Relaxed structures: R-3m Sb2Te3(0001) on P2/c LuTaO4(010)

5 cells of Sb2Te3(0001) on 3 of LuTaO4(010), with [10-10] along [10-1]; the film is strained by +2.6% and −4.5% in the plane and +1.2% along its normal. The learned potential PET-MAD placed the film on the substrate, for up to three pairs of terminations. DFT then relaxed up to 6 Å on each side of the interface, with the rest of the substrate held and the rest of the film rigid, and the same atoms of each slab alone.

The interface (24 Lu, 96 O, 30 Sb, 24 Ta and 45 Te atoms), relaxed in r2SCAN+rVV10:
219
Lattice="5.5489 5.1611 0 -9.5132 5.1611 0 0 0 64.8" pbc="T T F"
O -3.373 2.394 6.52
O 1.648 2.394 6.52
O -5.878 5.354 6.52
O -0.857 5.354 6.52
O 4.164 5.354 6.52
O -2.845 7.555 6.52
Lu -4.628 3.873 7.482
Lu 0.392 3.873 7.482
Lu -4.1 9.034 7.482
Ta -2.382 1.291 7.607
Ta -6.874 6.453 7.607
Ta -1.853 6.453 7.607
O -1.046 2.532 8.371
O -8.206 5.209 8.369
O -3.185 5.209 8.369
O 1.836 5.209 8.369
O -5.539 7.693 8.371
O -0.518 7.693 8.371
O -3.424 2.609 9.184
O 1.597 2.609 9.184
O -5.827 5.131 9.185
O -0.807 5.131 9.185
O 4.214 5.131 9.185
O -2.896 7.77 9.184
Ta -2.115 3.87 9.875
Ta 2.906 3.87 9.875
Ta -1.587 9.031 9.875
Lu 0.132 1.291 10.234
Lu -4.361 6.452 10.234
Lu 0.66 6.452 10.234
O -0.947 3.035 11.056
O -8.304 4.706 11.054
O -3.283 4.706 11.054
O 1.737 4.706 11.054
O -5.44 8.196 11.056
O -0.419 8.196 11.056
O -3.569 2.11 11.942
O 1.452 2.11 11.942
O -5.68 5.631 11.942
O -0.659 5.631 11.942
O 4.361 5.631 11.942
O -3.041 7.271 11.942
Lu -4.625 3.871 12.753
Lu 0.396 3.871 12.753
Lu -4.096 9.032 12.753
Ta -2.378 1.29 13.132
Ta -6.871 6.451 13.132
Ta -1.85 6.451 13.132
O -1.067 2.581 13.843
O -8.182 5.16 13.843
O -3.161 5.16 13.843
O 1.859 5.16 13.843
O -5.56 7.742 13.843
O -0.539 7.742 13.843
O -3.425 2.58 14.559
O 1.595 2.58 14.559
O -5.824 5.162 14.559
O -0.803 5.162 14.559
O 4.218 5.162 14.559
O -2.897 7.741 14.559
Ta -7.135 3.871 15.27
Ta -2.114 3.871 15.27
Ta 2.907 3.871 15.27
Lu 0.132 1.29 15.649
Lu -4.36 6.451 15.649
Lu 0.66 6.451 15.649
O -0.923 3.051 16.46
O -8.326 4.691 16.46
O -3.305 4.691 16.46
O 1.716 4.691 16.46
O -5.416 8.212 16.46
O -0.395 8.212 16.46
O -3.569 2.11 17.316
O 1.452 2.11 17.316
O -5.68 5.631 17.316
O -0.659 5.631 17.316
O 4.361 5.631 17.316
O -3.041 7.271 17.316
Lu -4.625 3.871 18.127
Lu 0.396 3.871 18.127
Lu -4.096 9.032 18.127
Ta -2.378 1.29 18.505
Ta -6.871 6.451 18.505
Ta -1.85 6.451 18.505
O -1.067 2.581 19.216
O -8.182 5.16 19.216
O -3.161 5.16 19.216
O 1.859 5.16 19.216
O -5.56 7.742 19.216
O -0.539 7.742 19.216
O -3.425 2.58 19.932
O 1.595 2.58 19.932
O -5.824 5.162 19.932
O -0.803 5.162 19.932
O 4.218 5.162 19.932
O -2.897 7.741 19.932
Ta -7.135 3.871 20.643
Ta -2.114 3.871 20.643
Ta 2.907 3.871 20.643
Lu 0.132 1.29 21.022
Lu -4.36 6.451 21.022
Lu 0.66 6.451 21.022
O -0.923 3.051 21.833
O -8.326 4.691 21.833
O -3.305 4.691 21.833
O 1.716 4.691 21.833
O -5.416 8.212 21.833
O -0.395 8.212 21.833
O -3.561 2.127 22.703
O 1.461 2.127 22.688
O -5.688 5.615 22.69
O -0.667 5.615 22.695
O 4.354 5.614 22.705
O -3.033 7.288 22.7
Lu -4.627 3.873 23.517
Lu 0.398 3.87 23.515
Lu -4.094 9.031 23.518
Ta -2.379 1.291 23.873
Ta -6.871 6.452 23.859
Ta -1.847 6.45 23.867
O -1.066 2.562 24.556
O -8.182 5.186 24.552
O -3.161 5.181 24.554
O 1.86 5.182 24.559
O -5.556 7.718 24.552
O -0.537 7.718 24.557
O 1.562 2.625 25.342
O -5.785 5.114 25.348
O -3.455 2.611 25.378
O -0.77 5.125 25.358
O 4.252 5.126 25.384
O -2.932 7.783 25.372
Ta -7.131 3.872 26.108
Ta -2.111 3.872 26.109
Ta 2.904 3.867 26.108
Lu -4.366 6.443 26.247
Lu 0.146 1.304 26.25
Lu 0.656 6.444 26.262
O -1.095 2.787 27.189
O -8.11 4.995 27.186
O -3.111 4.974 27.189
O 1.892 4.95 27.195
O -5.631 7.905 27.187
O -0.587 7.933 27.193
Te 1.488 2.564 29.817
Te -5.274 4.741 29.839
Te -1.115 5.723 29.833
Te -2.618 1.598 29.863
Te -3.852 8.788 29.877
Sb -0.797 3.304 31.495
Sb -7.604 5.358 31.512
Sb 3.336 4.334 31.586
Sb -3.501 6.395 31.578
Sb 0.63 7.415 31.579
Te -0.459 0.863 33.538
Te 0.988 5.024 33.535
Te -5.82 7.081 33.534
Te -3.135 3.968 33.586
Te -1.713 8.105 33.594
Sb -2.81 1.546 35.56
Sb 1.312 2.578 35.56
Sb -5.506 4.643 35.56
Sb -1.384 5.675 35.56
Sb -4.079 8.771 35.56
Te -0.995 3.264 37.278
Te 3.127 4.296 37.278
Te -7.813 5.328 37.278
Te -3.691 6.36 37.278
Te 0.431 7.393 37.278
Te -0.421 0.891 40.361
Te -3.116 3.987 40.361
Te 1.006 5.02 40.361
Te -5.812 7.084 40.361
Te -1.69 8.116 40.361
Sb -2.728 1.576 42.074
Sb 1.394 2.608 42.074
Sb -5.423 4.673 42.074
Sb -1.301 5.705 42.074
Sb -3.997 8.802 42.074
Te -0.92 3.281 44.067
Te 3.202 4.313 44.067
Te -7.738 5.345 44.067
Te -3.615 6.378 44.067
Te 0.507 7.41 44.067
Sb -0.538 0.858 46.063
Sb -3.233 3.954 46.063
Sb 0.889 4.987 46.063
Sb -5.929 7.051 46.063
Sb -1.807 8.083 46.063
Te -2.845 1.543 47.781
Te 1.277 2.575 47.781
Te -5.54 4.64 47.781
Te -1.418 5.672 47.781
Te -4.114 8.769 47.781
Te -0.844 3.299 50.864
Te 3.278 4.332 50.864
Te -7.662 5.364 50.864
Te -3.539 6.396 50.864
Te 0.583 7.428 50.864
Sb -0.455 0.888 52.577
Sb -3.151 3.984 52.577
Sb 0.971 5.017 52.577
Sb -5.846 7.081 52.577
Sb -1.724 8.113 52.577
Te -2.817 1.55 54.556
Te 1.305 2.583 54.556
Te -5.513 4.647 54.556
Te -1.391 5.679 54.556
Te -4.086 8.776 54.556
Sb -1.049 3.246 56.55
Sb 3.073 4.279 56.55
Sb -7.867 5.311 56.55
Sb -3.745 6.343 56.55
Sb 0.378 7.375 56.55
Te -0.681 0.83 58.262
Te -3.376 3.927 58.262
Te 0.746 4.959 58.262
Te -6.072 7.023 58.262
Te -1.95 8.056 58.262

The strained slab of R-3m Sb2Te3(0001) alone (30 Sb and 45 Te atoms), relaxed in r2SCAN+rVV10:
75
Lattice="5.5489 5.1611 0 -9.5132 5.1611 0 0 0 43.2" pbc="T T F"
Te -2.579 1.593 7.406
Te 1.543 2.625 7.406
Te -5.275 4.69 7.406
Te -1.153 5.722 7.406
Te -3.848 8.819 7.406
Sb -0.78 3.31 9.113
Sb 3.342 4.342 9.113
Sb -7.598 5.374 9.113
Sb -3.476 6.407 9.113
Sb 0.646 7.439 9.113
Te -0.44 0.875 11.105
Te -3.135 3.972 11.105
Te 0.987 5.004 11.105
Te -5.831 7.069 11.105
Te -1.708 8.101 11.105
Sb -2.811 1.535 13.092
Sb 1.311 2.567 13.092
Sb -5.507 4.631 13.092
Sb -1.385 5.664 13.092
Sb -4.08 8.76 13.092
Te -0.997 3.253 14.81
Te 3.126 4.285 14.81
Te -7.814 5.317 14.81
Te -3.692 6.349 14.81
Te 0.43 7.381 14.81
Te -0.422 0.88 17.893
Te -3.118 3.976 17.893
Te 1.005 5.009 17.893
Te -5.813 7.073 17.893
Te -1.691 8.105 17.893
Sb -2.729 1.565 19.606
Sb 1.393 2.597 19.606
Sb -5.425 4.662 19.606
Sb -1.302 5.694 19.606
Sb -3.998 8.79 19.606
Te -0.921 3.27 21.599
Te 3.201 4.302 21.599
Te -7.739 5.334 21.599
Te -3.617 6.367 21.599
Te 0.506 7.399 21.599
Sb -0.539 0.847 23.595
Sb -3.234 3.943 23.595
Sb 0.888 4.975 23.595
Sb -5.93 7.04 23.595
Sb -1.808 8.072 23.595
Te 1.276 2.564 25.312
Te -5.542 4.629 25.312
Te -1.419 5.661 25.312
Te 2.703 6.693 25.312
Te -4.115 8.758 25.312
Te -0.845 3.288 28.396
Te 3.277 4.32 28.396
Te -7.663 5.353 28.396
Te -3.541 6.385 28.396
Te 0.582 7.417 28.396
Sb -0.456 0.877 30.109
Sb -3.152 3.973 30.109
Sb 0.97 5.006 30.109
Sb -5.847 7.07 30.109
Sb -1.725 8.102 30.109
Te -2.818 1.539 32.087
Te 1.304 2.571 32.087
Te -5.514 4.636 32.087
Te -1.392 5.668 32.087
Te -4.087 8.765 32.087
Sb -1.05 3.235 34.082
Sb 3.072 4.268 34.082
Sb -7.868 5.3 34.082
Sb -3.746 6.332 34.082
Sb 0.377 7.364 34.082
Te -0.682 0.819 35.794
Te -3.377 3.916 35.794
Te 0.745 4.948 35.794
Te -6.073 7.012 35.794
Te -1.951 8.044 35.794
